Relaxed structures: P42/mnm IrO2(100) on Fd-3m YRh2(110)

3 cells of IrO2(100) on 1 of YRh2(110), with [01-1] along [1-10]; the film is strained by −3.3% and −3.4% in the plane and +4.4% along its normal. The learned potential PET-MAD placed the film on the substrate, for up to three pairs of terminations. DFT then relaxed up to 6 Å on each side of the interface, with the rest of the substrate held and the rest of the film rigid, and the same atoms of each slab alone.

The interface (18 Ir, 36 O, 20 Rh and 10 Y atoms), relaxed in r2SCAN+rVV10:
84
Lattice="5.2905 0 0 0 7.4819 0 0 0 40.32" pbc="T T F"
Rh 2.648 2.995 6.759
Rh 5.288 6.368 6.757
Y 0.002 3.614 7.677
Y 2.645 5.736 7.678
Rh 1.323 0.935 7.97
Rh 3.964 0.933 7.971
Rh 2.645 2.835 9.261
Rh 0.003 6.514 9.259
Y 5.289 1.883 10.51
Rh 1.321 4.674 10.528
Rh 3.967 4.677 10.527
Y 2.645 7.467 10.509
Rh 2.645 2.806 11.884
Rh 0 6.547 11.884
Rh 1.323 0.935 13.207
Rh 3.968 0.935 13.207
Y 0 3.741 13.207
Y 2.645 5.611 13.207
Rh 2.617 2.727 14.514
Rh 0.001 6.578 14.553
Y 5.258 1.814 15.822
Rh 3.949 4.629 15.758
Rh 1.305 4.661 15.818
Y 2.666 7.256 16.185
Rh 2.617 2.705 17.009
Rh 0.051 6.64 17.136
Rh 1.194 1.055 18.442
Rh 3.882 1.075 18.464
Y 5.086 3.872 18.485
O 3.225 4.609 19.366
O 0.966 2.577 19.87
O 4.204 7.444 20.136
Y 2.156 6.353 20.237
Ir 2.79 2.981 20.549
Ir 4.616 5.513 20.643
Ir 0.54 0.924 20.957
O 4.28 3.776 21.541
O 2.247 1.534 21.766
O 0.514 6.539 21.82
O 3.026 6.498 22.431
O 1.393 4.026 22.536
O 4.91 1.446 22.639
Ir 3.185 0.804 23.319
Ir 5.011 3.289 23.29
Ir 1.454 5.782 23.383
O 1.561 0.098 24.181
O 3.345 2.584 24.154
O 5.084 5.067 24.161
O 4.195 0.077 24.825
O 0.662 2.607 24.861
O 2.46 5.058 24.851
Ir 0.547 0.805 25.665
Ir 2.326 3.286 25.667
Ir 4.083 5.781 25.673
O 2.185 1.515 26.516
O 3.949 4.009 26.516
O 0.422 6.503 26.516
O 4.829 1.518 27.175
O 1.302 4.011 27.175
O 3.066 6.505 27.175
Ir 3.201 0.802 28.014
Ir 4.964 3.296 28.014
Ir 1.437 5.79 28.014
O 1.567 0.086 28.855
O 3.33 2.579 28.855
O 5.093 5.073 28.855
O 4.21 0.089 29.519
O 0.683 2.583 29.519
O 2.446 5.077 29.519
Ir 0.557 0.802 30.366
Ir 2.321 3.296 30.366
Ir 4.084 5.79 30.366
O 2.237 1.484 31.155
O 4 3.978 31.155
O 0.473 6.472 31.155
O 4.834 1.519 31.864
O 1.307 4.013 31.864
O 3.07 6.507 31.864
Ir 3.168 0.831 32.715
Ir 4.932 3.325 32.715
Ir 1.405 5.819 32.715
O 3.599 2.398 33.743
O 0.072 4.891 33.743
O 1.835 7.386 33.743

The slab of Fd-3m YRh2(110) alone (20 Rh and 10 Y atoms), relaxed in r2SCAN+rVV10:
30
Lattice="5.2905 0 0 0 7.4819 0 0 0 25.6" pbc="T T F"
Rh 2.648 2.995 7
Rh 5.288 6.368 6.998
Y 0.002 3.614 7.918
Y 2.645 5.736 7.919
Rh 1.323 0.935 8.211
Rh 3.964 0.933 8.212
Rh 2.645 2.835 9.502
Rh 0.003 6.514 9.501
Y 5.289 1.883 10.751
Rh 1.321 4.674 10.769
Rh 3.967 4.677 10.768
Y 2.645 7.467 10.75
Rh 2.645 2.806 12.126
Rh 0 6.547 12.126
Rh 1.323 0.935 13.448
Rh 3.968 0.935 13.448
Y 0 3.741 13.448
Y 2.645 5.611 13.448
Rh 2.645 2.785 14.809
Rh 0.001 6.567 14.809
Y 2.646 0.029 16.027
Y 0 1.841 16.027
Rh 1.323 4.676 16.106
Rh 3.969 4.677 16.106
Rh 2.646 2.874 17.469
Rh 0.001 6.479 17.469
Rh 1.324 0.935 18.513
Rh 3.969 0.935 18.512
Y 0.001 3.578 18.627
Y 2.646 5.774 18.626

The strained slab of P42/mnm IrO2(100) alone (18 Ir and 36 O atoms), relaxed in r2SCAN+rVV10:
54
Lattice="5.2905 0 0 0 7.4819 0 0 0 26.88" pbc="T T F"
O 1.924 2.242 6.633
O 3.688 4.736 6.633
O 0.161 7.23 6.633
Ir 1.611 0.593 7.559
Ir 3.374 3.086 7.559
Ir 5.138 5.58 7.559
O 3.313 1.258 8.368
O 5.077 3.752 8.368
O 1.55 6.246 8.368
O 0.713 1.224 9.18
O 2.477 3.718 9.18
O 4.24 6.213 9.18
Ir 4.277 0.575 9.906
Ir 0.75 3.069 9.906
Ir 2.513 5.563 9.906
O 4.4 2.36 10.755
O 0.874 4.854 10.755
O 2.637 7.348 10.755
O 1.761 2.356 11.435
O 3.524 4.85 11.435
O 5.287 7.344 11.435
Ir 1.633 0.575 12.269
Ir 3.397 3.068 12.27
Ir 5.16 5.562 12.269
O 3.264 1.291 13.112
O 5.027 3.785 13.112
O 1.5 6.279 13.112
O 0.618 1.293 13.771
O 2.381 3.787 13.771
O 4.145 6.281 13.771
Ir 4.28 0.578 14.609
Ir 0.753 3.072 14.609
Ir 2.516 5.566 14.609
O 4.409 2.355 15.451
O 0.882 4.849 15.451
O 2.645 7.343 15.451
O 1.762 2.359 16.115
O 3.525 4.853 16.115
O 5.288 7.346 16.115
Ir 1.636 0.577 16.962
Ir 3.4 3.071 16.962
Ir 5.163 5.565 16.962
O 3.316 1.26 17.751
O 5.079 3.753 17.751
O 1.552 6.247 17.751
O 0.622 1.295 18.46
O 2.386 3.789 18.46
O 4.149 6.283 18.46
Ir 4.247 0.606 19.31
Ir 0.72 3.1 19.31
Ir 2.483 5.594 19.31
O 4.678 2.173 20.339
O 1.151 4.667 20.339
O 2.914 7.161 20.339

The interface (18 Ir, 36 O, 20 Rh and 10 Y atoms), relaxed in r2SCAN+rVV10:
84
Lattice="5.2905 0 0 0 7.4819 0 0 0 40.32" pbc="T T F"
Y 0.007 2.005 7.073
Y 2.653 7.344 7.074
Rh 1.326 4.677 7.151
Rh 3.973 4.67 7.15
Rh 2.647 2.751 8.186
Rh 0.001 6.596 8.187
Rh 1.326 0.931 9.563
Rh 3.972 0.936 9.561
Y 0.003 3.762 9.666
Y 2.648 5.59 9.668
Rh 2.646 2.803 10.856
Rh 0 6.547 10.858
Y 2.645 0 12.228
Y 0 1.871 12.228
Rh 1.323 4.676 12.228
Rh 3.968 4.676 12.228
Rh 2.645 2.806 13.551
Rh 0 6.547 13.551
Rh 1.32 0.938 14.844
Rh 3.969 0.948 14.846
Y 5.285 3.737 14.898
Y 2.613 5.624 14.929
Rh 2.661 2.736 16.177
Rh 5.223 6.655 16.19
Rh 1.177 4.586 17.389
Rh 3.821 4.756 17.401
Y 5.288 1.94 17.639
Y 2.573 7.35 17.73
Rh 5.218 6.488 18.735
Rh 2.647 2.963 18.788
O 4.449 2.436 19.575
O 2.536 0.103 19.808
O 0.79 5.097 19.834
Ir 4.356 0.637 20.429
Ir 0.796 3.209 20.45
Ir 2.555 5.684 20.498
O 0.695 1.393 21.267
O 2.468 3.867 21.303
O 4.184 6.391 21.369
O 3.335 1.41 22.075
O 5.068 3.876 22.07
O 1.588 6.37 22.074
Ir 1.654 0.719 22.823
Ir 3.416 3.195 22.863
Ir 5.186 5.685 22.857
O 1.772 2.488 23.691
O 3.552 4.98 23.706
O 0.021 7.476 23.68
O 2.655 0.001 24.347
O 4.424 2.488 24.365
O 0.91 4.973 24.351
Ir 4.292 0.71 25.194
Ir 0.766 3.203 25.199
Ir 2.529 5.703 25.195
O 0.631 1.429 26.042
O 2.394 3.923 26.042
O 4.158 6.417 26.042
O 3.275 1.431 26.701
O 5.038 3.926 26.701
O 1.511 6.419 26.701
Ir 1.646 0.716 27.54
Ir 3.41 3.21 27.54
Ir 5.173 5.704 27.54
O 0.012 0 28.381
O 1.775 2.494 28.381
O 3.539 4.987 28.381
O 2.655 0.003 29.045
O 4.419 2.497 29.045
O 0.892 4.991 29.045
Ir 4.293 0.716 29.893
Ir 0.766 3.209 29.893
Ir 2.53 5.704 29.893
O 0.682 1.398 30.681
O 2.446 3.892 30.681
O 4.209 6.386 30.681
O 3.279 1.433 31.39
O 5.043 3.927 31.39
O 1.516 6.421 31.39
Ir 1.614 0.745 32.241
Ir 3.377 3.239 32.241
Ir 5.141 5.733 32.241
O 2.044 2.312 33.269
O 3.808 4.806 33.269
O 0.281 7.3 33.269

The slab of Fd-3m YRh2(110) alone (20 Rh and 10 Y atoms), relaxed in r2SCAN+rVV10:
30
Lattice="5.2905 0 0 0 7.4819 0 0 0 25.6" pbc="T T F"
Y 0.007 2.005 6.997
Y 2.653 7.344 6.998
Rh 1.326 4.677 7.075
Rh 3.973 4.67 7.074
Rh 2.647 2.751 8.111
Rh 0.001 6.596 8.111
Rh 1.326 0.931 9.487
Rh 3.972 0.936 9.486
Y 0.003 3.762 9.591
Y 2.648 5.59 9.592
Rh 2.646 2.803 10.78
Rh 0 6.547 10.782
Y 2.645 0 12.153
Y 0 1.871 12.153
Rh 1.323 4.676 12.153
Rh 3.968 4.676 12.153
Rh 2.645 2.806 13.475
Rh 0 6.547 13.475
Rh 1.323 0.935 14.795
Rh 3.968 0.936 14.795
Y 0 3.732 14.864
Y 2.645 5.621 14.864
Rh 2.645 2.77 16.086
Rh 0 6.583 16.087
Rh 1.323 4.677 17.365
Rh 3.968 4.676 17.366
Y 0 1.967 17.654
Y 2.646 7.384 17.655
Rh 2.644 2.667 18.627
Rh 0 6.684 18.628

The interface (18 Ir, 36 O, 20 Rh and 10 Y atoms), relaxed in r2SCAN+rVV10:
84
Lattice="5.2905 0 0 0 7.4819 0 0 0 40.32" pbc="T T F"
Rh 2.654 3.053 6.644
Y 0.005 3.522 7.596
Y 2.648 5.655 7.744
Rh 1.327 0.922 7.898
Rh 3.97 0.925 7.897
Rh 0.001 6.462 8.931
Rh 2.648 2.768 9.153
Rh 1.312 4.656 10.339
Rh 3.977 4.658 10.338
Y 0 1.873 10.4
Y 2.644 7.465 10.405
Rh 0 6.548 11.637
Rh 2.645 2.828 11.74
Rh 1.323 0.935 13.02
Rh 3.968 0.935 13.02
Y 0 3.741 13.02
Y 2.645 5.611 13.02
Rh 2.61 2.777 14.346
Rh 0.015 6.51 14.309
Y 0.007 1.802 15.625
Rh 1.316 4.649 15.719
Rh 3.972 4.644 15.656
Y 2.648 7.436 15.711
Rh 2.699 2.735 16.907
Rh 5.212 6.587 16.93
Rh 1.406 0.866 18.164
Y 5.239 3.465 18.271
Y 2.55 5.689 18.442
Rh 4.031 0.825 18.707
Rh 2.538 2.958 19.448
O 3.941 4.477 19.846
O 0.038 1.736 20.209
O 1.884 6.703 20.213
Ir 1.82 1.074 20.926
Ir 0.236 3.66 20.932
Ir 3.713 6.208 20.927
O 0.088 5.468 21.723
O 3.467 0.435 21.828
O 1.831 2.904 21.764
O 0.87 0.42 22.541
O 4.421 2.947 22.536
O 2.69 5.413 22.516
Ir 4.498 1.122 23.314
Ir 2.767 3.616 23.315
Ir 0.994 6.101 23.303
O 1.117 4.322 24.147
O 2.88 1.84 24.173
O 4.64 6.812 24.152
O 0.234 1.83 24.813
O 3.761 4.329 24.824
O 1.993 6.813 24.82
Ir 1.861 1.11 25.661
Ir 0.101 3.607 25.658
Ir 3.627 6.1 25.661
O 3.491 0.393 26.507
O 1.728 2.887 26.507
O 5.254 5.381 26.507
O 0.845 0.391 27.165
O 4.372 2.885 27.165
O 2.608 5.378 27.165
Ir 4.507 1.106 28.004
Ir 2.743 3.6 28.004
Ir 0.98 6.094 28.004
O 2.872 1.823 28.846
O 1.109 4.316 28.846
O 4.636 6.811 28.846
O 0.225 1.819 29.51
O 3.752 4.313 29.51
O 1.988 6.807 29.51
Ir 1.863 1.107 30.357
Ir 0.099 3.601 30.357
Ir 3.626 6.094 30.357
O 3.543 0.424 31.146
O 1.779 2.918 31.146
O 0.016 5.412 31.146
O 0.849 0.389 31.854
O 4.376 2.883 31.854
O 2.613 5.377 31.854
Ir 4.474 1.077 32.705
Ir 2.71 3.571 32.705
Ir 0.947 6.065 32.705
O 3.141 2.005 33.734
O 1.378 4.498 33.734
O 4.905 6.992 33.734

The slab of Fd-3m YRh2(110) alone (20 Rh and 10 Y atoms), relaxed in r2SCAN+rVV10:
30
Lattice="5.2905 0 0 0 7.4819 0 0 0 25.92" pbc="T T F"
Rh 2.654 3.053 6.575
Y 0.005 3.522 7.527
Y 2.648 5.655 7.675
Rh 1.327 0.922 7.829
Rh 3.97 0.925 7.828
Rh 0.001 6.462 8.863
Rh 2.648 2.768 9.084
Y 0 1.873 10.331
Rh 1.312 4.656 10.27
Rh 3.977 4.658 10.27
Y 2.644 7.465 10.336
Rh 0 6.548 11.568
Rh 2.645 2.828 11.671
Rh 1.323 0.935 12.951
Rh 3.968 0.935 12.951
Y 0 3.741 12.951
Y 2.645 5.611 12.951
Rh 2.645 2.785 14.266
Rh 0 6.548 14.287
Y 0 1.869 15.587
Rh 1.32 4.669 15.597
Rh 3.971 4.669 15.597
Y 2.645 7.47 15.597
Rh 2.645 2.809 16.822
Rh 0 6.483 16.985
Rh 1.33 0.946 18.064
Rh 3.962 0.946 18.064
Y 2.646 5.654 18.233
Y 0.001 3.524 18.385
Rh 2.646 3.053 19.357
